Relaxed structures from a DFT study of the reaction B(CH3)3(g) → B(CH3)2* + CH3* (dissociative adsorption) at the two atoms of one dimer (bare Si and bare Si) on otherwise H-covered Si(001)-2×1

They can include metastable forms, forms that only their symmetry keeps from distorting, and reference structures, such as a clean host or a free molecule. Many lattices were held, and may come from another functional. Learned potentials proposed many of the starting structures, and made any amorphous part.

A slab (1 B, 3 C, 55 H and 112 Si atoms), relaxed in r2SCAN+rVV10 with the first 64 atoms held:
171
Lattice="15.3748 0 0 0 15.3748 0 0 0 25" pbc="T T F"
H 1.922 0.789 6
H 5.766 0.789 6
H 9.609 0.789 6
H 13.453 0.789 6
H 1.922 3.055 6
H 5.766 3.055 6
H 9.609 3.055 6
H 13.453 3.055 6
H 1.922 4.633 6
H 5.766 4.633 6
H 9.609 4.633 6
H 13.453 4.633 6
H 1.922 6.899 6
H 5.766 6.899 6
H 9.609 6.899 6
H 13.453 6.899 6
H 1.922 8.476 6
H 5.766 8.476 6
H 9.609 8.476 6
H 13.453 8.476 6
H 1.922 10.742 6
H 5.766 10.742 6
H 9.609 10.742 6
H 13.453 10.742 6
H 1.922 12.32 6
H 5.766 12.32 6
H 9.609 12.32 6
H 13.453 12.32 6
H 1.922 14.586 6
H 5.766 14.586 6
H 9.609 14.586 6
H 13.453 14.586 6
Si 1.922 1.922 6.968
Si 5.766 1.922 6.968
Si 9.609 1.922 6.968
Si 13.453 1.922 6.968
Si 1.922 5.766 6.968
Si 5.766 5.766 6.968
Si 9.609 5.766 6.968
Si 13.453 5.766 6.968
Si 1.922 9.609 6.968
Si 5.766 9.609 6.968
Si 9.609 9.609 6.968
Si 13.453 9.609 6.968
Si 1.922 13.453 6.968
Si 5.766 13.453 6.968
Si 9.609 13.453 6.968
Si 13.453 13.453 6.968
Si 0 1.922 8.327
Si 3.844 1.922 8.327
Si 7.687 1.922 8.327
Si 11.531 1.922 8.327
Si 0 5.766 8.327
Si 3.844 5.766 8.327
Si 7.687 5.766 8.327
Si 11.531 5.766 8.327
Si 0 9.609 8.327
Si 3.844 9.609 8.327
Si 7.687 9.609 8.327
Si 11.531 9.609 8.327
Si 0 13.453 8.327
Si 3.844 13.453 8.327
Si 7.687 13.453 8.327
Si 11.531 13.453 8.327
Si 3.876 0 9.682
Si 7.651 -0.001 9.678
Si 11.567 0 9.679
Si 15.345 -0.001 9.678
Si 3.872 3.843 9.68
Si 7.653 3.846 9.683
Si 11.56 3.847 9.686
Si 15.339 3.844 9.681
Si 3.876 7.686 9.682
Si 7.663 7.686 9.688
Si 11.569 7.686 9.686
Si 15.34 7.687 9.684
Si 3.871 11.532 9.679
Si 7.653 11.53 9.68
Si 11.565 11.53 9.682
Si 15.339 11.53 9.682
Si 9.608 -0.001 10.941
Si 1.922 -0.001 10.954
Si 1.919 3.842 10.953
Si 9.603 3.852 10.962
Si 1.921 7.687 10.954
Si 9.618 7.686 10.969
Si 1.919 11.531 10.953
Si 9.608 11.531 10.95
Si 5.765 0 11.122
Si 5.761 3.836 11.117
Si 13.452 3.848 11.124
Si 5.768 7.684 11.119
Si 13.455 7.686 11.132
Si 5.76 11.537 11.113
Si 13.452 11.525 11.125
Si 13.458 15.371 11.114
Si 1.922 1.921 12.268
Si 9.608 1.917 12.253
Si 1.919 5.764 12.266
Si 9.648 5.773 12.303
Si 1.918 9.609 12.268
Si 9.649 9.613 12.279
Si 1.921 13.452 12.268
Si 9.613 13.456 12.256
Si 5.765 1.921 12.525
Si 13.458 1.917 12.509
Si 5.749 5.757 12.516
Si 13.448 5.763 12.534
Si 5.746 9.613 12.506
Si 13.446 9.609 12.534
Si 5.763 13.452 12.522
Si 13.456 13.452 12.515
Si 11.426 1.911 13.73
Si 7.777 9.658 13.731
Si 7.801 13.456 13.748
Si 11.424 13.452 13.746
Si 0.108 1.921 13.758
Si 3.732 1.921 13.762
Si 7.804 1.916 13.754
Si 7.771 5.708 13.767
Si 0.11 5.765 13.76
Si 3.727 5.762 13.763
Si 11.446 5.799 13.821
Si 0.108 9.608 13.761
Si 3.728 9.611 13.762
Si 11.436 9.565 13.808
Si 0.108 13.451 13.76
Si 3.732 13.453 13.762
Si 8.624 7.691 14.647
Si 0.714 -0.001 14.977
Si 3.122 -0.001 14.98
Si 10.822 -0.001 14.963
Si 0.713 3.843 14.978
Si 3.12 3.84 14.981
Si 8.452 3.812 14.992
Si 10.861 3.821 14.97
Si 0.716 7.686 14.98
Si 3.124 7.687 14.979
Si 0.714 11.53 14.979
Si 3.122 11.532 14.981
Si 8.435 11.549 14.973
Si 10.842 11.53 14.97
Si 8.415 15.371 14.973
Si 10.921 7.684 15.167
H 0.181 0 16.371
H 3.657 0 16.373
H 11.36 0.006 16.355
H 11.401 3.716 16.352
H 0.179 3.841 16.372
H 3.657 3.843 16.374
H 7.895 3.818 16.375
H 0.186 7.685 16.375
H 3.664 7.687 16.371
H 0.181 11.531 16.373
H 3.659 11.53 16.373
H 7.874 11.54 16.356
H 11.353 11.596 16.369
H 7.879 15.37 16.366
H 8.09 7.6 16.506
H 8.647 9.274 16.893
H 9.732 5.467 17.178
C 8.781 8.226 17.179
B 10.321 7.685 17.281
H 11.376 5.722 17.771
C 10.369 6.149 17.755
H 11.242 9.718 17.781
H 8.242 8.081 18.13
H 12.304 8.356 18.147
C 11.257 8.68 18.126
H 9.992 6.108 18.79
H 10.916 8.692 19.172

A slab (1 B, 3 C, 55 H and 112 Si atoms), relaxed in r2SCAN+rVV10 with the first 64 atoms held:
171
Lattice="15.3748 0 0 0 15.3748 0 0 0 25" pbc="T T F"
H 1.922 0.789 6
H 5.766 0.789 6
H 9.609 0.789 6
H 13.453 0.789 6
H 1.922 3.055 6
H 5.766 3.055 6
H 9.609 3.055 6
H 13.453 3.055 6
H 1.922 4.633 6
H 5.766 4.633 6
H 9.609 4.633 6
H 13.453 4.633 6
H 1.922 6.899 6
H 5.766 6.899 6
H 9.609 6.899 6
H 13.453 6.899 6
H 1.922 8.476 6
H 5.766 8.476 6
H 9.609 8.476 6
H 13.453 8.476 6
H 1.922 10.742 6
H 5.766 10.742 6
H 9.609 10.742 6
H 13.453 10.742 6
H 1.922 12.32 6
H 5.766 12.32 6
H 9.609 12.32 6
H 13.453 12.32 6
H 1.922 14.586 6
H 5.766 14.586 6
H 9.609 14.586 6
H 13.453 14.586 6
Si 1.922 1.922 6.968
Si 5.766 1.922 6.968
Si 9.609 1.922 6.968
Si 13.453 1.922 6.968
Si 1.922 5.766 6.968
Si 5.766 5.766 6.968
Si 9.609 5.766 6.968
Si 13.453 5.766 6.968
Si 1.922 9.609 6.968
Si 5.766 9.609 6.968
Si 9.609 9.609 6.968
Si 13.453 9.609 6.968
Si 1.922 13.453 6.968
Si 5.766 13.453 6.968
Si 9.609 13.453 6.968
Si 13.453 13.453 6.968
Si 0 1.922 8.327
Si 3.844 1.922 8.327
Si 7.687 1.922 8.327
Si 11.531 1.922 8.327
Si 0 5.766 8.327
Si 3.844 5.766 8.327
Si 7.687 5.766 8.327
Si 11.531 5.766 8.327
Si 0 9.609 8.327
Si 3.844 9.609 8.327
Si 7.687 9.609 8.327
Si 11.531 9.609 8.327
Si 0 13.453 8.327
Si 3.844 13.453 8.327
Si 7.687 13.453 8.327
Si 11.531 13.453 8.327
Si 3.875 0 9.683
Si 7.653 0 9.681
Si 11.562 0 9.682
Si 15.341 0 9.682
Si 3.876 3.844 9.682
Si 7.654 3.843 9.681
Si 11.563 3.843 9.682
Si 15.341 3.844 9.682
Si 3.877 7.687 9.682
Si 7.656 7.688 9.682
Si 11.565 7.688 9.682
Si 15.342 7.688 9.683
Si 3.876 11.531 9.681
Si 7.655 11.531 9.682
Si 11.562 11.531 9.683
Si 15.339 11.53 9.684
Si 1.92 0.001 10.955
Si 1.921 3.845 10.955
Si 9.608 3.843 10.951
Si 1.922 7.687 10.954
Si 9.611 7.686 10.954
Si 1.921 11.532 10.953
Si 9.608 11.526 10.956
Si 9.606 15.373 10.952
Si 5.764 0 11.122
Si 13.452 0 11.121
Si 5.766 3.844 11.121
Si 13.453 3.845 11.123
Si 5.766 7.688 11.122
Si 13.453 7.686 11.124
Si 5.765 11.532 11.12
Si 13.449 11.526 11.126
Si 1.919 1.924 12.269
Si 9.606 1.92 12.264
Si 1.922 5.767 12.271
Si 9.615 5.764 12.264
Si 1.923 9.611 12.267
Si 9.611 9.604 12.273
Si 1.918 13.453 12.268
Si 9.604 13.451 12.265
Si 5.764 1.923 12.522
Si 13.45 1.922 12.521
Si 5.773 5.765 12.521
Si 13.449 5.765 12.526
Si 5.771 9.612 12.52
Si 13.445 9.603 12.533
Si 5.763 13.452 12.523
Si 13.45 13.452 12.52
Si 0.105 1.924 13.761
Si 3.732 1.923 13.761
Si 7.795 1.924 13.759
Si 11.418 1.919 13.756
Si 0.107 5.769 13.765
Si 3.741 5.764 13.758
Si 7.807 5.781 13.756
Si 11.417 5.779 13.76
Si 0.109 9.611 13.759
Si 3.739 9.614 13.755
Si 7.8 9.599 13.763
Si 11.412 9.59 13.778
Si 0.105 13.454 13.761
Si 3.731 13.454 13.76
Si 7.794 13.452 13.762
Si 11.418 13.452 13.754
Si 0.714 0.001 14.978
Si 3.122 0.001 14.978
Si 8.402 0.001 14.977
Si 0.716 3.846 14.98
Si 3.125 3.845 14.979
Si 10.812 3.846 14.963
Si 8.405 3.851 14.968
Si 0.731 7.693 14.976
Si 3.136 7.69 14.969
Si 8.39 7.69 15.015
Si 10.812 7.668 15.036
Si 0.715 11.532 14.978
Si 3.123 11.532 14.978
Si 8.406 11.527 14.976
Si 10.815 11.531 14.973
Si 10.81 15.372 14.975
H 0.182 0.001 16.373
H 3.655 0.001 16.373
H 7.87 0.001 16.372
H 0.185 3.845 16.375
H 3.659 3.845 16.373
H 7.878 3.846 16.366
H 11.337 3.825 16.362
H 13.379 6.419 16.45
H 0.223 7.706 16.378
H 3.665 7.693 16.366
H 0.181 11.527 16.373
H 3.657 11.531 16.372
H 7.88 11.529 16.374
H 11.351 11.565 16.366
H 11.344 15.372 16.369
H 6.542 7.611 16.674
C 7.633 7.664 16.743
B 11.618 7.76 16.894
H 7.981 6.794 17.307
C 12.755 6.763 17.28
H 7.894 8.566 17.304
H 12.237 5.858 17.639
H 10.216 9.381 17.659
C 11.093 8.794 17.94
H 13.395 7.101 18.102
H 11.907 9.502 18.156
H 10.893 8.297 18.898

A slab (1 B, 3 C, 55 H and 112 Si atoms), relaxed in r2SCAN+rVV10 with the first 64 atoms held:
171
Lattice="15.3748 0 0 0 15.3748 0 0 0 25" pbc="T T F"
H 1.922 0.789 6
H 5.766 0.789 6
H 9.609 0.789 6
H 13.453 0.789 6
H 1.922 3.055 6
H 5.766 3.055 6
H 9.609 3.055 6
H 13.453 3.055 6
H 1.922 4.633 6
H 5.766 4.633 6
H 9.609 4.633 6
H 13.453 4.633 6
H 1.922 6.899 6
H 5.766 6.899 6
H 9.609 6.899 6
H 13.453 6.899 6
H 1.922 8.476 6
H 5.766 8.476 6
H 9.609 8.476 6
H 13.453 8.476 6
H 1.922 10.742 6
H 5.766 10.742 6
H 9.609 10.742 6
H 13.453 10.742 6
H 1.922 12.32 6
H 5.766 12.32 6
H 9.609 12.32 6
H 13.453 12.32 6
H 1.922 14.586 6
H 5.766 14.586 6
H 9.609 14.586 6
H 13.453 14.586 6
Si 1.922 1.922 6.968
Si 5.766 1.922 6.968
Si 9.609 1.922 6.968
Si 13.453 1.922 6.968
Si 1.922 5.766 6.968
Si 5.766 5.766 6.968
Si 9.609 5.766 6.968
Si 13.453 5.766 6.968
Si 1.922 9.609 6.968
Si 5.766 9.609 6.968
Si 9.609 9.609 6.968
Si 13.453 9.609 6.968
Si 1.922 13.453 6.968
Si 5.766 13.453 6.968
Si 9.609 13.453 6.968
Si 13.453 13.453 6.968
Si 0 1.922 8.327
Si 3.844 1.922 8.327
Si 7.687 1.922 8.327
Si 11.531 1.922 8.327
Si 0 5.766 8.327
Si 3.844 5.766 8.327
Si 7.687 5.766 8.327
Si 11.531 5.766 8.327
Si 0 9.609 8.327
Si 3.844 9.609 8.327
Si 7.687 9.609 8.327
Si 11.531 9.609 8.327
Si 0 13.453 8.327
Si 3.844 13.453 8.327
Si 7.687 13.453 8.327
Si 11.531 13.453 8.327
Si 3.878 0 9.684
Si 7.652 0 9.68
Si 11.566 0 9.681
Si 15.345 0 9.679
Si 3.87 3.843 9.68
Si 7.65 3.843 9.678
Si 11.565 3.846 9.684
Si 15.338 3.845 9.683
Si 3.876 7.687 9.682
Si 7.664 7.688 9.687
Si 11.573 7.687 9.685
Si 15.341 7.687 9.684
Si 3.871 11.533 9.679
Si 7.652 11.531 9.679
Si 11.564 11.528 9.685
Si 15.338 11.53 9.683
Si 9.607 -0.001 10.946
Si 9.602 3.839 10.948
Si 1.923 0.001 10.954
Si 1.918 3.845 10.954
Si 1.922 7.687 10.955
Si 9.622 7.686 10.965
Si 1.919 11.532 10.953
Si 9.603 11.53 10.952
Si 5.767 0 11.126
Si 13.459 0 11.115
Si 5.76 3.835 11.113
Si 13.452 3.851 11.131
Si 5.77 7.687 11.118
Si 13.458 7.687 11.135
Si 5.761 11.542 11.112
Si 13.452 11.524 11.13
Si 1.922 1.923 12.268
Si 9.611 1.918 12.259
Si 1.917 5.765 12.27
Si 9.65 5.759 12.279
Si 1.922 9.611 12.267
Si 9.659 9.607 12.287
Si 1.923 13.453 12.268
Si 9.611 13.454 12.259
Si 5.766 1.923 12.528
Si 13.459 1.92 12.515
Si 5.749 5.757 12.507
Si 13.449 5.769 12.544
Si 5.749 9.618 12.503
Si 13.452 9.606 12.543
Si 5.767 13.453 12.528
Si 13.459 13.455 12.515
Si 11.427 1.919 13.741
Si 7.772 5.707 13.75
Si 7.77 9.672 13.748
Si 11.427 13.455 13.741
Si 0.111 1.924 13.762
Si 3.733 1.923 13.763
Si 7.805 1.924 13.759
Si 0.112 5.77 13.773
Si 3.731 5.76 13.76
Si 11.431 5.803 13.809
Si 0.116 9.606 13.766
Si 3.733 9.615 13.759
Si 11.442 9.567 13.822
Si 0.111 13.453 13.761
Si 3.734 13.454 13.762
Si 7.805 13.454 13.76
Si 8.688 7.692 14.509
Si 0.716 0.001 14.978
Si 3.124 0.001 14.98
Si 8.416 0.002 14.977
Si 10.823 0 14.965
Si 0.716 3.844 14.986
Si 3.123 3.842 14.983
Si 8.451 3.824 14.996
Si 10.856 3.835 14.978
Si 0.739 7.69 14.986
Si 3.142 7.688 14.972
Si 0.717 11.531 14.981
Si 3.125 11.534 14.981
Si 10.859 11.539 14.98
Si 8.455 11.552 14.993
Si 10.924 7.68 15.179
H 0.183 0 16.372
H 3.659 0.001 16.373
H 7.884 0.001 16.371
H 11.362 0 16.357
H 0.184 3.839 16.379
H 3.664 3.845 16.373
H 7.888 3.845 16.376
H 11.382 3.761 16.369
H 0.244 7.697 16.39
H 3.684 7.689 16.362
H 0.185 11.533 16.375
H 3.664 11.531 16.372
H 7.896 11.522 16.375
H 11.374 11.623 16.374
H 12.765 5.835 16.991
H 13.453 7.464 17.099
H 9.936 5.527 17.266
B 11.185 7.462 17.37
C 12.655 6.813 17.475
H 11.875 9.626 17.626
H 8.98 6.952 17.701
H 10.114 9.461 17.728
C 9.971 6.488 17.792
C 11.066 8.96 17.944
H 12.87 6.653 18.544
H 10.103 6.239 18.857
H 11.134 8.892 19.042
